Relaxed structures: amorphous SiO2/HfO2 with an oxide layer of 75% Gd and 25% P

Each slab has the added oxide between SiO2 below and HfO2 above. Learned potentials melted, quenched and relaxed it. DFT then relaxed only its middle, for up to 12 steps.

A slab (Gd6Hf24O110P2Si24), relaxed in r2SCAN:
166
Lattice="10.5 0 0 0 10.5 0 0 0 29" pbc="T T F"
O 0.666 5.363 5.092
O 9.705 2.914 5.174
O 4.953 0.424 5.532
O 2.442 7.147 5.461
O 10.183 0.298 5.601
O 7.594 1.298 5.612
O 0.193 8.203 5.698
O 2.316 9.972 5.698
Si 10.303 4.247 5.907
O 4.221 5.457 5.94
Si 0.956 6.766 5.915
Si 9.18 1.547 5.95
O 5.508 2.968 6.067
Si 6.073 1.426 6.214
O 6.653 5.391 6.205
O 4.506 8.368 6.16
Si 0.749 9.684 6.164
Si 3.874 9.891 6.235
O 9.153 5.271 6.366
Si 3.725 6.947 6.397
Si 5.353 4.503 6.584
O 0.578 3.699 7.228
Si 7.882 5.614 7.211
O 9.308 1.839 7.549
O 0.909 6.389 7.514
O 6.154 0.969 7.78
O 0.769 9.697 7.797
O 3.804 10.355 7.799
O 7.91 7.113 7.861
O 3.369 6.848 7.994
O 5.13 4.514 8.206
Si 10.492 2.656 8.324
O 7.689 4.542 8.432
Si 4.909 0.551 8.749
O 1.204 1.643 8.702
Si 2.011 6.292 8.7
Si 0.716 0.134 9.128
Si 6.298 4.656 9.322
O 2.248 4.803 9.306
O 4.307 1.871 9.426
Si 7.836 7.086 9.495
O 10.019 3.403 9.655
O 9.695 0.17 9.803
O 5.5 10.166 9.946
O 6.607 6.104 10.023
O 1.665 7.217 10.034
O 7.461 8.538 9.961
O 9.147 6.468 10.201
O 1.677 10.422 10.429
O 6.059 3.559 10.498
Si 4.774 2.578 10.785
Si 3.019 4.852 10.753
O 4.271 5.794 10.766
Si 6.494 9.376 10.953
Si 10.003 3.131 11.242
Si 9.098 0.443 11.321
O 3.446 3.372 11.254
O 8.838 2.047 11.543
Si 1.61 7.035 11.682
O 7.671 10.29 11.676
Si 1.321 0.73 11.819
O 0.909 2.381 11.758
O 1.89 5.373 11.838
Si 9.348 6.136 11.796
O 5.118 1.557 11.994
O 9.749 4.542 11.963
O 5.633 8.522 11.988
O 0.081 7.084 12.247
O 10.386 0.077 12.301
Gd 5.706 6.177 12.422
O 2.505 7.924 12.645
O 2.692 0.618 12.652
O 8.048 6.49 12.652
Si 4.069 1.323 13.226
O 3.824 5.415 13.724
O 3.776 2.73 13.927
Gd 1.87 4.025 13.862
Gd 4.186 8.672 13.892
O 6.554 4.791 14.18
O 4.603 0.326 14.377
O 5.801 7.411 14.418
O 1.482 1.738 14.866
O 0.013 4.398 14.902
Gd 7.71 6.594 14.951
Hf 4.845 4.438 15.084
O 0.599 9.887 15.155
O 9.553 1.319 15.515
O 9.888 7.08 15.547
P 0.484 0.857 15.612
Gd 7.405 1.753 15.838
Hf 1.065 8.032 15.839
O 5.493 2.658 15.85
O 2.932 3.94 15.937
O 3.085 8.547 15.924
Gd 3.504 1.711 16.195
Hf 10.233 5.255 16.563
O 1.605 6.224 16.617
O 8.159 5.27 16.738
O 4.934 5.255 17.036
O 6.899 10.487 17.008
O 1.019 0.872 17.093
O 7.932 8.222 17.294
O 5.446 8.465 17.437
O 7.681 2.866 17.644
O 0.914 3.949 17.631
O 1.129 8.72 17.723
P 6.779 9.165 17.73
Hf 2.902 4.84 17.769
Hf 3.526 8.697 17.858
O 3.87 0.177 17.985
Hf 6.64 4.716 17.997
O 3.926 2.947 18.133
O 10.008 6.526 18.729
O 2.939 6.825 18.701
Hf 0.785 10.467 18.96
O 6.95 6.273 19.102
O 9.797 1.295 19.239
Hf 0.726 2.991 19.339
Hf 8.333 7.553 19.27
O 6.961 9.196 19.27
Hf 1.135 7.415 19.405
Hf 4.216 1.605 19.468
Hf 7.821 2.144 19.471
O 6.128 1.143 19.611
O 2.074 1.375 19.551
O 2.341 4.228 19.739
O 2.37 9.188 19.737
O 6.417 3.768 19.754
O 9.957 9.016 19.757
O 9.512 3.813 19.853
O 0.898 2.681 21.418
O 4.401 2.679 21.413
O 7.9 2.683 21.413
O 0.907 7.932 21.4
O 4.401 7.93 21.411
O 7.9 7.932 21.404
O 0.906 5.207 21.602
O 4.404 5.206 21.603
O 7.904 5.21 21.601
O 0.905 10.461 21.597
O 4.406 10.457 21.609
O 7.902 10.46 21.604
Hf 2.655 4.091 21.896
Hf 6.154 4.093 21.892
Hf 9.653 4.095 21.897
Hf 2.653 9.344 21.889
Hf 6.154 9.344 21.894
Hf 9.654 9.347 21.883
Hf 0.903 1.426 22.998
Hf 4.405 1.429 22.998
Hf 7.904 1.431 22.997
Hf 0.907 6.683 22.986
Hf 4.405 6.677 22.993
Hf 7.905 6.682 22.989
O 2.65 0.281 23.417
O 6.157 0.281 23.425
O 9.656 0.283 23.414
O 2.653 2.723 23.372
O 6.152 2.724 23.367
O 9.647 2.727 23.374
O 2.656 5.533 23.418
O 6.155 5.531 23.417
O 9.656 5.538 23.416
O 2.648 7.975 23.363
O 6.157 7.972 23.366
O 9.655 7.978 23.353

A slab (Gd6Hf24O110P2Si24), relaxed in r2SCAN:
166
Lattice="10.5 0 0 0 10.5 0 0 0 30" pbc="T T F"
O 6.724 8.22 5.238
O 9.567 7.525 5.26
O 1.742 6.793 5.716
O 4.538 7.1 5.759
Si 8.147 7.855 6.028
Si 0.199 6.823 6.238
Si 5.357 8.448 6.177
O 7.968 3.675 6.408
O 10.166 5.298 6.488
Si 3.17 6.574 6.488
O 4.016 9.436 6.519
O 6.979 1.038 6.701
O 5.403 3.307 6.688
O 3.407 5.007 6.739
O 8.493 9.266 6.81
O 7.877 6.436 6.872
Si 6.842 2.643 7.036
Si 8.683 5.002 7.094
O 6.141 8.973 7.534
Si 7.304 10.127 7.521
O 0.11 7.643 7.64
Si 4.506 4.257 7.655
O 3.148 7.397 7.892
Si 3.329 9.028 7.967
O 1.824 9.548 8.217
O 6.963 2.756 8.646
O 5.345 5.358 8.568
O 3.683 3.305 8.666
O 8.854 4.557 8.667
Si 0.592 8.653 8.804
O 7.638 0.006 9.048
O 9.391 1.949 9.294
O 4.172 9.455 9.283
O 10.077 9.801 9.287
Si 8.329 3.21 9.45
Si 9.039 0.414 9.75
O 0.946 7.697 10.037
Si 5.441 5.857 10.109
Si 3.59 3.566 10.29
O 4.443 7.084 10.428
O 2.351 4.569 10.632
O 6.861 6.227 10.745
Si 4.182 8.665 10.723
O 4.924 4.445 10.798
O 7.966 3.364 11
O 8.925 0.223 11.345
O 3.723 2.332 11.327
O 2.772 8.755 11.53
Si 1.331 7.99 11.575
O 5.299 9.309 11.701
Si 1.869 5.013 12.134
O 0.807 0.964 12.163
Gd 6.009 2.973 12.318
Si 7.345 6.203 12.342
O 1.445 6.543 12.281
O 0.221 8.891 12.295
Si 10.145 10.403 12.399
O 8.922 6.022 12.471
O 0.861 3.88 12.649
Gd 9.133 3.918 12.962
O 6.757 4.837 13.02
Gd 2.338 1.982 13.106
O 3.205 4.866 13.103
O 6.679 7.52 13.056
Si 5.946 8.943 13.162
O 7.696 2.112 13.491
O 6.901 10.146 13.603
O 9.469 0.116 13.847
O 4.573 3.134 14.101
Si 7.988 0.683 14.206
O 4.745 8.931 14.285
P 3.679 4.308 14.496
O 2.767 0.37 14.596
O 2.398 3.621 15.096
O 9.533 3.641 15.205
Si 4.049 10.084 15.247
O 4.227 5.424 15.306
O 8.03 0.849 15.813
O 0.537 8.805 15.8
O 5.137 0.595 15.878
O 9.871 6.311 15.909
Si 9.572 4.803 16.366
O 3.32 9.172 16.405
O 0.368 1.545 16.581
Gd 4.441 7.224 16.693
Si 10.496 7.603 16.693
Hf 1.524 10.327 16.655
Hf 8.841 2.279 16.846
Hf 1.913 2.942 17.03
O 8.169 4.364 17.057
O 6.269 7.899 17.125
O 2.92 1.233 17.201
O 0.24 4.193 17.37
O 1.417 6.962 17.405
O 3.819 3.571 17.48
Hf 4.943 1.59 17.587
O 6.73 2.497 17.644
O 9.548 8.139 17.855
O 1.278 10.126 18.593
O 3.467 6.91 18.785
Gd 7.093 8.954 18.776
O 5.583 0.21 18.871
O 9.098 2.601 18.864
P 1.954 6.746 18.863
Hf 7.283 3.872 19.034
O 8.853 0.039 19.113
O 1.818 2.859 19.116
O 5.529 4.917 19.21
O 1.776 5.254 19.198
O 8.893 5.112 19.324
Hf 3.627 4.098 19.449
Hf 10.253 9.165 19.551
Hf 0.085 3.905 19.67
O 4.292 2.292 19.834
O 1.167 7.593 19.823
O 5.842 7.913 20.183
O 8.759 8.066 20.323
O 7.083 2.458 20.497
Gd 1.897 1.034 20.606
Hf 8.779 1.271 20.721
Hf 5.464 0.908 20.812
O 10.491 2.4 20.95
Hf 5.398 6.24 20.862
Hf 8.918 6.269 20.94
O 3.76 5.051 21.218
O 0.069 10.282 21.209
O 3.746 0.015 21.304
O 0.031 5.138 21.28
O 7.155 5.328 21.273
O 7.194 10.472 21.297
O 5.409 1.129 22.949
O 8.903 1.135 22.949
O 1.906 6.377 22.944
O 5.401 6.38 22.947
O 8.902 6.383 22.944
O 1.898 1.128 22.952
O 1.904 3.848 23.14
O 5.402 3.85 23.137
O 8.903 3.855 23.144
O 1.901 9.1 23.142
O 5.402 9.102 23.146
O 8.901 9.105 23.14
Hf 0.154 4.967 23.427
Hf 3.653 4.966 23.427
Hf 7.152 4.969 23.427
Hf 0.152 10.22 23.433
Hf 3.652 10.214 23.432
Hf 7.152 10.221 23.434
Hf 1.902 2.381 24.535
Hf 5.403 2.383 24.531
Hf 8.902 2.382 24.536
Hf 1.901 7.628 24.53
Hf 5.401 7.629 24.533
Hf 8.901 7.633 24.529
O 0.149 1.087 24.91
O 3.654 1.086 24.902
O 7.156 1.088 24.91
O 0.154 6.336 24.898
O 3.652 6.334 24.902
O 7.151 6.337 24.901
O 0.153 3.53 24.959
O 3.653 3.528 24.957
O 7.15 3.531 24.956
O 0.15 8.778 24.957
O 3.649 8.776 24.961
O 7.152 8.778 24.959

A slab (Gd6Hf24O110P2Si24), relaxed in r2SCAN:
166
Lattice="10.5 0 0 0 10.5 0 0 0 30" pbc="T T F"
O 8.241 4.316 5.374
O 5.349 4.508 5.506
O 0.232 5.026 5.493
O 10.277 2.437 5.896
O 2.716 5.594 5.907
O 0.695 7.567 5.964
Si 9.689 3.949 6.079
O 0.072 10.287 6.142
Si 6.854 4.629 6.189
O 8.18 1.117 6.336
Si 1.188 6.043 6.311
O 2.595 9.152 6.323
Si 3.985 4.705 6.432
O 5.634 1.477 6.556
Si 0.996 9.025 6.63
Si 9.772 1.103 6.694
O 3.477 3.138 6.671
O 6.851 6.189 6.699
O 5.046 8.304 7.135
Si 7.044 1.832 7.251
O 6.988 3.467 7.34
Si 4.295 1.884 7.368
Si 3.743 9.258 7.472
Si 5.669 6.847 7.638
O 3.729 0.395 7.685
O 9.613 4.097 7.707
O 4.532 5.652 7.683
O 0.929 5.877 7.922
O 0.747 9.041 8.241
O 9.845 1.242 8.345
O 7.288 1.22 8.747
Si 10.188 5.199 8.745
O 4.702 2.615 8.752
O 3.22 8.6 8.865
O 8.946 6.193 9.03
O 6.398 7.083 9.063
Si 8.702 0.729 9.372
Si 2.01 9.586 9.431
O 8.983 9.642 9.727
O 2.503 0.705 9.767
Si 3.533 2.123 9.989
Si 7.575 6.395 9.979
O 0.17 4.432 10.055
O 2.604 3.457 10.151
O 8.719 1.49 10.795
O 7.161 5.135 10.842
Si 1.559 4.471 10.881
O 1.957 6.072 10.898
O 1.768 8.915 10.873
Si 9.119 8.658 11.031
O 7.789 7.715 11.066
O 4.474 1.971 11.285
O 10.292 7.599 11.368
Si 1.424 7.467 11.562
Si 9.062 0.911 12.254
O 9.005 9.749 12.276
O 1.245 3.933 12.359
Gd 6.988 3.751 12.544
O 5.208 10.385 12.624
O 10.498 1.511 12.666
Si 4.325 1.218 12.778
O 9.118 3.775 12.96
O 2.786 1.051 13.123
O 1.954 7.456 13.077
Gd 6.472 8.82 13.132
O 7.845 1.34 13.227
Si 0.075 3.179 13.202
O 4.646 7.674 13.609
O 5.115 2.248 13.81
O 5.843 4.89 13.917
Si 3.112 7.74 14.212
Gd 1.275 0.576 14.56
O 0.555 2.92 14.694
O 7.049 7.454 14.799
Si 7.957 1.025 14.885
O 2.709 9.156 14.869
O 7.161 10.113 15.038
Hf 5.484 6.312 15.196
O 9.489 0.829 15.304
O 3.356 6.527 15.322
O 7.417 2.402 15.563
Hf 5.363 2.875 15.707
O 2.545 1.347 16.109
O 3.623 3.647 16.439
O 5.894 4.733 16.502
Hf 7.316 8.604 16.517
Gd 9.815 2.903 16.632
O 0.637 6.315 16.56
O 9.148 7.766 16.558
O 5.288 8.351 16.589
Gd 3.697 9.966 16.738
O 8.87 5.212 16.795
O 5.259 1.272 16.89
Si 2.535 2.6 17.146
P 9.748 6.475 17.124
O 1.298 3.645 17.255
Gd 2.54 5.54 17.277
O 1.529 9.627 17.445
O 0.358 1.322 17.805
O 6.933 6.89 17.787
Hf 7.122 4.774 18.132
O 6.931 9.765 18.226
O 8.42 3.216 18.449
P 0.697 10.47 18.414
O 3.14 2.143 18.577
O 4.182 6.755 18.603
O 9.767 6.542 18.656
O 9.845 9.816 18.757
Hf 5.752 1.064 18.947
O 4.415 9.83 18.889
O 5.628 3.14 18.987
Hf 5.722 8.087 18.973
O 2.6 4.756 19.515
O 1.555 0.148 19.697
O 7.299 5.297 19.973
O 7.382 1.125 20.119
Hf 3.883 3.216 20.152
O 7.408 8.148 20.202
Hf 8.608 9.831 20.329
Hf 8.74 2.823 20.419
Hf 3.35 6.396 20.405
Hf 8.818 6.516 20.437
O 2.161 7.992 20.351
Hf 3.095 9.665 20.47
O 4.549 1.244 20.709
O 4.7 8.151 20.834
O 9.808 1.262 20.861
O 9.724 4.627 20.873
O 4.685 4.852 20.948
O 9.804 8.271 20.951
O 3.431 2.972 22.497
O 8.68 2.965 22.498
O 3.429 6.467 22.497
O 8.679 6.469 22.497
O 3.428 9.966 22.496
O 8.679 9.968 22.498
O 0.71 2.966 22.693
O 5.958 2.967 22.695
O 0.708 6.463 22.694
O 5.958 6.468 22.692
O 0.706 9.965 22.694
O 5.959 9.968 22.694
Hf 4.847 1.216 22.978
Hf 10.095 1.217 22.98
Hf 4.844 4.718 22.98
Hf 10.095 4.714 22.98
Hf 4.844 8.218 22.979
Hf 10.094 8.214 22.979
Hf 2.182 2.966 24.083
Hf 7.432 2.966 24.084
Hf 2.182 6.464 24.083
Hf 7.431 6.467 24.082
Hf 2.181 9.965 24.081
Hf 7.433 9.967 24.084
O 3.479 1.218 24.449
O 1.037 1.216 24.506
O 6.287 1.216 24.509
O 8.729 1.22 24.455
O 1.035 4.715 24.51
O 3.478 4.72 24.456
O 6.285 4.718 24.507
O 8.726 4.718 24.452
O 1.038 8.215 24.504
O 3.479 8.216 24.454
O 6.287 8.219 24.506
O 8.73 8.217 24.456

A slab (Gd6Hf24O110P2Si24), relaxed in r2SCAN:
166
Lattice="10.5 0 0 0 10.5 0 0 0 30" pbc="T T F"
O 6.974 1.133 5.416
O 1.548 0.157 5.641
O 4.211 0.313 5.597
O 9.504 0.503 5.606
O 8.792 3.213 5.606
Si 8.408 1.641 6.005
O 10.424 8.464 6.134
Si 5.689 0.572 6.267
Si 2.854 0.858 6.313
O 9.564 5.928 6.255
Si 0.152 10.073 6.3
O 3.076 2.492 6.388
O 7.142 5.053 6.533
Si 8.686 4.574 6.551
O 6.045 9.573 6.761
Si 9.586 7.378 7.032
O 8.088 7.968 7.131
O 4.683 4.481 7.15
O 5.433 1.809 7.304
Si 4.251 2.934 7.449
O 8.391 1.663 7.64
Si 5.97 5.375 7.597
O 5.741 6.997 7.676
Si 6.633 8.383 7.674
O 2.651 0.529 7.923
O 0.215 10.229 7.936
O 0.504 2.255 7.978
O 9.149 4.119 8.045
Si 9.465 2.589 8.442
Si 1.196 0.878 8.557
O 10.138 7.206 8.565
O 3.826 2.789 8.989
O 6.43 4.784 9.033
O 6.766 9.087 9.116
O 2.206 6.936 9.561
Si 0.836 7.583 9.574
O 9.244 2.318 10.002
O 0.939 0.64 10.134
Si 3.679 3.076 10.541
Si 6.254 4.714 10.636
Si 7.245 9.661 10.583
O 8.807 10.198 10.595
O 2.131 3.545 10.685
O 0.354 8.637 10.68
O 6.201 0.323 11.048
O 4.768 4.193 11.012
Si 10.397 10.175 10.979
O 7.382 3.707 11.176
O 3.936 1.697 11.326
Si 8.818 3.07 11.357
O 6.64 6.079 11.36
O 10.091 4.031 11.692
O 7.185 8.535 11.739
Si 1.196 3.872 11.954
Si 4.972 0.687 12.077
Si 6.476 7.26 12.435
O 4.08 9.863 12.436
O 0.208 0.147 12.512
O 1.766 5.257 12.524
O 8.571 2.023 12.577
O 4.873 7.412 12.598
O 1.404 2.589 12.929
O 2.352 7.885 13.044
Si 3.861 8.481 13.255
O 5.432 1.391 13.445
Si 1.6 6.522 13.507
Si 0.902 1.189 13.565
O 0.087 6.77 13.883
O 7.048 7.048 13.934
Si 8.586 1.919 14.163
O 2.106 0.567 14.418
O 10.17 1.698 14.59
O 7.847 0.578 14.752
O 2.424 6.06 14.882
O 4.148 8.597 14.858
O 8.163 3.231 15.022
Gd 4.124 1.834 15.074
O 3.937 4.101 15.155
O 1.545 3.797 15.658
P 2.706 4.781 15.713
O 9.494 9.436 15.718
Gd 9.899 7.217 15.836
Gd 6.089 7.608 15.753
P 8.289 10.284 16.038
Gd 2.234 9.68 16.186
Hf 6.724 4.082 16.301
O 7.09 9.486 16.506
O 3.997 0.286 16.642
O 5.651 2.554 16.65
Gd 10.182 3.071 16.599
O 7.97 6.407 16.602
O 5.465 5.646 16.79
O 1.284 7.791 16.923
O 8.672 0.869 17.092
O 1.115 1.058 17.112
O 2.847 5.311 17.174
O 10.398 5.377 17.239
O 8.053 3.989 17.682
Hf 1.367 6.415 18.398
Gd 4.793 0.96 18.494
Hf 8.593 5.875 18.479
O 3.435 7.615 18.533
Hf 4.629 5.989 18.573
O 9.829 7.548 18.594
O 3.088 2.461 18.756
O 10.12 2.488 18.817
O 6.585 6.875 18.884
Hf 1.427 1.248 18.991
O 6.822 1.746 19.072
Hf 8.636 0.924 19.157
O 2.732 10.309 19.342
O 5.221 4.378 19.623
O 2.845 5.338 19.646
O 0.113 5.334 19.707
O 8.08 9.625 19.731
O 5.199 9.609 19.794
O 10.449 10.496 19.762
O 8.175 4.602 20.177
Hf 3.368 8.657 20.225
Hf 6.621 8.29 20.308
Hf 9.979 8.592 20.257
Hf 6.683 3.233 20.368
Hf 3.321 3.563 20.355
Hf 10.019 3.687 20.452
O 1.403 7.808 20.496
O 1.414 2.576 20.79
O 8.519 2.122 20.889
O 4.88 2.239 20.901
O 4.856 7.294 20.876
O 8.438 7.392 20.908
O 3.156 3.402 22.482
O 6.667 3.4 22.485
O 10.164 3.402 22.485
O 3.159 8.65 22.477
O 6.668 8.65 22.479
O 10.162 8.65 22.478
O 3.158 0.873 22.677
O 6.664 0.872 22.674
O 10.16 0.874 22.68
O 3.162 6.122 22.678
O 6.66 6.12 22.674
O 10.159 6.121 22.678
Hf 1.409 1.989 22.969
Hf 4.911 1.987 22.961
Hf 8.412 1.991 22.967
Hf 1.41 7.236 22.96
Hf 4.912 7.237 22.962
Hf 8.411 7.238 22.96
Hf 3.159 4.65 24.069
Hf 6.66 4.653 24.068
Hf 10.16 4.651 24.071
Hf 3.159 9.898 24.064
Hf 6.663 9.901 24.064
Hf 10.16 9.898 24.065
O 1.412 3.354 24.445
O 4.907 3.355 24.433
O 8.415 3.356 24.444
O 1.413 8.601 24.434
O 4.912 8.605 24.433
O 8.414 8.604 24.435
O 1.409 0.544 24.495
O 4.911 0.546 24.487
O 8.41 0.548 24.494
O 1.409 5.798 24.492
O 4.912 5.798 24.495
O 8.407 5.799 24.492

A slab (Gd6Hf24O110P2Si24), relaxed in r2SCAN:
166
Lattice="10.5 0 0 0 10.5 0 0 0 30" pbc="T T F"
O 3.003 5.303 5.434
O 2.218 7.992 5.467
O 0.328 6.162 5.667
O 0.389 10.054 5.704
O 3.007 0.001 5.997
O 3.948 2.685 5.988
Si 1.937 6.441 5.972
O 8.006 0.011 6.125
O 5.602 4.932 6.214
O 9.13 8.247 6.193
Si 1.809 9.397 6.229
Si 4.059 4.326 6.28
O 8.254 5.712 6.432
Si 9.542 6.713 6.545
Si 9.46 9.825 6.488
Si 3.913 1.186 6.706
O 5.473 0.71 6.862
Si 6.841 5.403 7.211
Si 6.946 0.243 7.368
O 2.064 6.485 7.597
O 3.537 4.511 7.761
O 1.465 8.93 7.792
O 6.519 6.773 8.035
O 9.767 10.467 7.978
O 10.076 6.903 8.072
O 3.166 1.264 8.152
O 6.835 9.361 8.238
O 7.665 1.368 8.32
O 7.048 4.171 8.267
Si 1.074 7.456 8.432
Si 9.141 1.09 8.994
Si 6.793 7.977 9.094
O 10.055 2.446 9.23
Si 3.419 4.369 9.33
Si 3.164 0.651 9.648
O 1.981 3.636 9.571
O 3.33 5.812 10.042
O 1.308 7.46 10.023
O 8.121 7.781 10.011
O 3.405 9.575 9.973
Si 0.939 2.542 10.087
O 4.658 3.693 10.116
O 1.715 1.109 10.235
O 5.601 8.146 10.22
O 4.439 1.201 10.466
O 8.83 0.653 10.556
O 9.431 5.487 10.821
Si 2.402 6.712 10.954
Si 4.378 8.799 11.023
Si 5.109 2.522 11.113
Si 8.566 6.849 11.213
O 6.708 2.227 11.254
O 0.61 2.984 11.621
Si 7.947 1.321 11.736
O 3.386 7.722 11.744
O 1.528 5.838 12.032
Si 10.425 5.83 12.091
O 9.794 7.34 12.249
O 7.385 6.552 12.29
O 4.926 9.663 12.342
O 4.484 2.662 12.605
O 7.441 0.067 12.66
O 8.87 2.242 12.752
Si 10.244 3.083 12.944
O 9.929 4.727 13.237
Si 6.199 9.809 13.361
Si 7.296 6.842 13.886
O 6.695 8.381 13.952
Gd 3.763 1.428 14.094
O 0.544 2.873 14.315
O 6.397 5.545 14.394
O 1.724 0.441 14.495
O 5.693 0.318 14.571
O 0.447 8.728 14.619
O 8.626 6.732 14.861
P 1.508 9.619 15.221
O 2.841 8.929 15.42
Gd 9.524 4.558 15.611
O 8.985 2.458 15.87
O 5.922 3.447 15.905
Gd 7.062 1.607 16.008
O 3.097 2.458 15.974
Si 6.098 5.165 15.952
Gd 0.77 1.921 16.233
O 6.067 7.127 16.151
Gd 9.819 7.905 16.306
O 4.545 5.29 16.595
O 0.86 10.035 16.636
O 0.932 6.496 16.68
Gd 3.128 7.147 16.715
O 7.497 5.127 16.914
O 7.548 9.017 17.095
O 0.455 3.875 17.187
Hf 4.271 3.321 17.292
P 6.31 8.097 17.255
O 5.012 8.899 17.396
O 5.077 1.538 17.895
O 7.522 1.369 18.126
O 2.676 8.869 18.43
O 9.83 8.77 18.484
O 9.985 0.9 18.648
O 2.499 0.952 18.64
Hf 1.044 5.103 18.626
O 2.682 6.27 18.646
O 6.525 7.251 18.565
O 9.572 5.943 18.697
O 2.958 3.685 18.757
Hf 4.261 10.317 18.777
O 5.898 3.869 18.929
Hf 1.017 10.016 18.928
Hf 8.242 10.15 18.928
Hf 7.551 5.132 18.98
O 6.231 10.045 19.395
Hf 6.391 2.062 19.647
O 8.257 3.464 19.773
O 0.786 3.506 19.993
Hf 2.553 2.321 20.145
Hf 9.76 2.237 20.196
Hf 9.733 7.449 20.159
Hf 2.783 7.544 20.181
O 4.464 1.379 20.426
Hf 6.072 8.145 20.418
O 0.972 8.715 20.408
O 8.124 8.751 20.401
O 4.235 9.068 20.402
O 8.088 0.991 20.613
O 0.986 6.216 20.572
O 7.9 6.248 20.633
O 4.603 6.594 20.65
O 1.015 0.978 20.663
O 2.761 2.215 22.282
O 6.258 2.216 22.279
O 9.759 2.217 22.28
O 2.761 7.463 22.266
O 6.265 7.466 22.265
O 9.768 7.463 22.263
O 2.764 4.933 22.465
O 6.263 4.936 22.458
O 9.763 4.936 22.463
O 2.763 10.188 22.47
O 6.261 10.19 22.474
O 9.764 10.19 22.468
Hf 1.014 6.051 22.746
Hf 4.513 6.052 22.745
Hf 8.013 6.054 22.744
Hf 1.013 0.804 22.762
Hf 4.512 0.805 22.766
Hf 8.013 0.805 22.763
Hf 2.763 3.468 23.864
Hf 6.262 3.472 23.859
Hf 9.761 3.469 23.862
Hf 2.762 8.712 23.854
Hf 6.263 8.714 23.855
Hf 9.765 8.712 23.851
O 1.008 2.17 24.236
O 4.514 2.173 24.239
O 8.01 2.175 24.235
O 1.012 7.415 24.222
O 4.516 7.42 24.217
O 8.015 7.421 24.217
O 1.013 4.613 24.279
O 4.514 4.617 24.28
O 8.01 4.619 24.278
O 1.013 9.857 24.283
O 4.509 9.861 24.289
O 8.016 9.861 24.284
